Relaxed surfaces of CoV2O4 (Fd-3m)

Miller indices refer to the conventional cell with roughly a = 8.4 Å. A slab's termination, or an adsorbate's site, needn't be the most stable one. Unless it was free, the lattice is the bulk crystal's, which may come from another functional.

A (311) slab (10 Co, 40 O and 20 V atoms, net moment 10 μB), relaxed in r2SCAN with the first 24 atoms held:
70
Lattice="5.9019 0 0 -2.951 9.7873 0 0 0 27.143" pbc="T T F"
V 1.475 4.894 11.756
O 0.113 6.262 12.313
O 2.838 6.262 12.313
O 1.475 1.471 12.361
O 4.426 1.403 12.506
Co -1.475 9.342 12.7
V 0 2.669 13.014
V 2.951 2.669 13.014
V 1.475 7.563 13.014
Co -1.475 5.783 13.329
O 1.475 3.936 13.523
O 4.426 3.868 13.668
O 0.113 8.864 13.716
O 2.838 8.864 13.716
V 4.426 0.445 14.273
O -0.113 1.814 14.83
O 3.064 1.814 14.83
O 1.475 6.809 14.878
O -1.475 6.741 15.022
Co 1.475 4.894 15.216
V 4.426 3.114 15.531
V 0 8.008 15.531
V 2.951 8.008 15.531
Co 1.475 1.335 15.846
O 3.137 5.587 7.122
O 4.583 0.637 7.244
O 1.583 0.668 7.472
Co 1.364 8.757 7.933
V -1.758 6.691 7.999
V 3.154 1.615 8.1
V 0.049 1.702 8.105
Co 2.083 4.757 8.376
O 4.525 2.921 8.474
O -0.146 7.796 8.533
O 1.588 2.968 8.664
O 3.01 8.04 8.652
V -1.398 9.352 9.144
O -1.511 5.938 9.777
O 0.202 0.915 9.851
O 2.871 0.933 9.866
O 1.558 5.848 9.96
Co 4.423 4.004 10.068
V 0.036 7.04 10.446
V 1.512 2.283 10.546
V 2.951 7.178 10.543
Co 4.475 0.427 10.837
O -1.419 8.364 10.954
O 0.09 3.571 11.228
O 2.867 3.571 11.216
O 1.48 8.311 11.182
O 1.534 9.299 16.045
O -0.14 4.404 16.202
O -1.495 9.213 16.178
O 3.038 4.32 16.277
V -1.506 5.758 16.797
O -0.111 7.14 17.362
O 3.147 7.208 17.409
O 4.502 2.384 17.457
O 1.427 2.322 17.564
Co 4.651 0.446 17.797
V 0 3.716 18.039
Co 1.545 6.446 17.968
V -1.334 8.561 17.976
V 2.983 3.588 18.212
O 4.412 4.82 18.534
O 1.443 4.751 18.654
O 0.106 9.663 18.701
O 0.38 0.046 18.776
V 1.844 1.189 19.008
O 2.643 2.515 19.779

A (311) slab (10 Co, 40 O and 20 V atoms, net moment 10 μB), relaxed in r2SCAN with the first 23 atoms held:
70
Lattice="5.9019 0 0 -2.951 9.7873 0 0 0 26.586" pbc="T T F"
Co 4.426 0.445 11.369
O -1.475 8.385 11.564
O 1.475 8.317 11.708
O 0.113 3.525 11.756
O 2.838 3.525 11.756
V 1.475 4.894 12.313
O 1.475 1.471 12.918
O 0.113 6.262 12.87
O 2.838 6.262 12.87
O 4.426 1.403 13.063
Co -1.475 9.342 13.257
V 0 2.669 13.571
V 2.951 2.669 13.571
V 1.475 7.563 13.571
Co -1.475 5.783 13.886
O 1.475 3.936 14.08
O 4.426 3.868 14.225
O 0.113 8.864 14.273
O 2.838 8.864 14.273
V 4.426 0.445 14.83
O -0.113 1.814 15.387
O 3.064 1.814 15.387
O 1.475 6.809 15.435
O 4.395 0.59 7.694
V 4.489 4.131 7.669
O 3.097 5.338 7.826
O -0.081 5.382 7.851
O 1.464 0.493 8.061
V -0.05 1.595 8.509
V -1.474 6.579 8.487
Co 1.456 8.711 8.475
V 2.991 1.574 8.563
Co 1.508 4.849 8.792
O 4.406 2.93 9.091
O 1.464 2.9 9.157
O -0.119 7.919 9.2
O 3.074 7.946 9.153
V -1.508 9.293 9.779
O 0.092 0.929 10.345
O -1.515 5.923 10.343
O 2.788 0.905 10.404
O 1.496 5.854 10.52
Co 4.419 4.007 10.758
V 1.449 2.253 11.033
V 0.004 7.089 11.031
V 2.945 7.142 11.037
O -1.474 6.77 15.617
Co 1.486 4.918 15.73
V 4.436 3.082 16.106
V -0.002 7.992 16.118
V 2.959 8.033 16.114
Co 1.476 1.372 16.452
O 1.463 9.264 16.612
O -0.138 4.484 16.722
O 3.104 4.477 16.716
O -1.441 9.242 16.763
V -1.471 5.809 17.495
O 3.105 7.205 17.925
O 1.476 2.446 18.03
O 4.435 2.405 17.981
O -0.186 7.198 17.985
Co 4.434 0.453 18.366
V 0.092 3.693 18.436
V 2.875 3.681 18.437
Co 1.475 6.598 18.682
V -1.45 8.857 18.652
O 4.43 4.79 19.067
O 1.485 4.788 19.186
O -2.855 9.62 19.22
O -0.06 9.621 19.257

A (100) slab (6 Co, 24 O and 12 V atoms, net moment 6 μB), relaxed in r2SCAN with the first 14 atoms held:
42
Lattice="5.9019 0 0 0 5.9019 0 0 0 26.1163" pbc="T T F"
Co 1.475 2.951 11.453
O 4.426 1.363 12.417
O 4.426 4.539 12.417
V 0 0 12.497
V 2.951 0 12.497
O 1.475 1.363 12.576
O 1.475 4.539 12.576
Co 4.426 2.951 13.54
O 0.113 0 14.504
O 2.838 0 14.504
V 1.475 1.475 14.583
V 1.475 4.426 14.583
O 0.113 2.951 14.663
O 2.838 2.951 14.663
Co 4.426 0 8.096
O 1.475 1.617 8.219
O 1.475 4.285 8.219
O 4.426 1.745 8.251
O 4.426 4.157 8.251
V 0.147 2.951 8.394
V 2.804 2.951 8.394
Co 1.475 0 9.26
O 3.086 2.951 10.309
O 5.767 2.951 10.309
V 4.426 1.426 10.374
V 4.426 4.476 10.374
O 3 0 10.537
O 5.853 0 10.537
Co 4.426 0 15.56
O 1.475 1.582 16.61
O 4.426 1.606 16.636
O 1.475 4.32 16.61
O 4.426 4.296 16.636
V 0.036 2.951 16.738
V 2.915 2.951 16.738
Co 1.475 0 17.834
V 4.426 1.395 18.516
V 4.426 4.507 18.516
O 3.154 2.951 18.6
O 5.699 2.951 18.6
O 3.135 0 18.754
O 5.718 0 18.754

A (111) slab (6 Co, 24 O and 12 V atoms, net moment 6 μB), relaxed in r2SCAN with the first 16 atoms held:
42
Lattice="5.9019 0 0 -2.951 5.1112 0 0 0 28.4144" pbc="T T F"
Co -1.475 4.259 11.497
V 4.426 0.852 12.099
Co 1.475 2.556 12.701
O -0.113 1.639 13.35
O 3.064 1.639 13.35
O 1.475 4.39 13.35
O -1.475 4.259 13.442
V 0 0 14.508
V 2.951 0 14.508
V -1.475 2.556 14.508
O 4.426 0.852 15.575
O 1.475 0.722 15.667
O -0.113 3.473 15.667
O 3.064 3.473 15.667
Co 1.475 2.556 16.315
V -1.475 4.259 16.918
V 1.475 2.556 7.254
Co -1.475 4.259 8.183
O 1.475 1.005 8.394
O 0.133 3.331 8.394
O 2.818 3.331 8.394
O 4.426 0.852 8.613
V -0.031 1.686 9.644
V 2.982 1.686 9.644
V 1.475 4.295 9.644
O 1.475 2.556 10.689
O 3.07 0.069 10.84
O 5.783 0.069 10.84
O 4.426 2.418 10.84
Co 4.426 0.852 17.558
O -1.475 2.715 18.129
O -2.813 5.032 18.129
O -0.138 5.032 18.129
O 1.475 2.556 18.254
V 1.475 0.856 19.387
V 0.004 3.405 19.387
V 2.947 3.405 19.387
O 0.057 1.737 20.33
O 2.894 1.737 20.33
O 1.475 4.194 20.33
O -1.475 4.259 20.295
Co 4.426 0.852 20.687

A (110) slab (8 Co, 32 O and 16 V atoms, net moment 8 μB), relaxed in r2SCAN with the first 28 atoms held:
56
Lattice="5.9019 0 0 0 8.3466 0 0 0 25.0012" pbc="T T F"
V 0 0 10.231
V 2.951 0 10.231
O 3.064 2.007 10.231
O 5.789 2.007 10.231
Co 1.475 3.13 10.231
Co 4.426 5.217 10.231
O 0.113 6.34 10.231
O 2.838 6.34 10.231
O 4.426 0.08 11.594
O 1.475 8.267 11.594
V 4.426 2.087 11.706
V 1.475 6.26 11.706
O 4.426 4.094 11.819
O 1.475 4.253 11.819
Co 1.475 1.043 13.182
O 3.064 2.166 13.182
O 5.789 2.166 13.182
V 0 4.173 13.182
V 2.951 4.173 13.182
O 0.113 6.18 13.182
O 2.838 6.18 13.182
Co 4.426 7.303 13.182
O 4.426 4.094 14.545
O 1.475 4.253 14.545
V 4.426 2.087 14.657
V 1.475 6.26 14.657
O 4.426 0.08 14.77
O 1.475 8.267 14.77
O 3.047 2.327 7.19
O 5.806 2.327 7.19
O 0.096 6.02 7.19
O 2.855 6.02 7.19
Co 1.475 1.409 7.563
V 0 4.173 7.554
V 2.951 4.173 7.554
Co 4.426 6.937 7.563
V 4.426 2.005 8.635
V 1.475 6.341 8.635
O 4.426 4.013 8.739
O 1.475 4.333 8.739
O 4.426 0.044 8.82
O 1.475 8.303 8.82
V 0 0 16.219
V 2.951 0 16.219
O 3.032 2.07 16.158
O 5.821 2.07 16.158
O 0.081 6.277 16.158
O 2.87 6.277 16.158
Co 1.475 3.301 16.282
Co 4.426 5.046 16.282
V 4.426 2.17 17.423
V 1.475 6.177 17.423
O 4.426 0.291 17.59
O 1.475 8.056 17.59
O 4.426 3.84 17.803
O 1.475 4.507 17.803
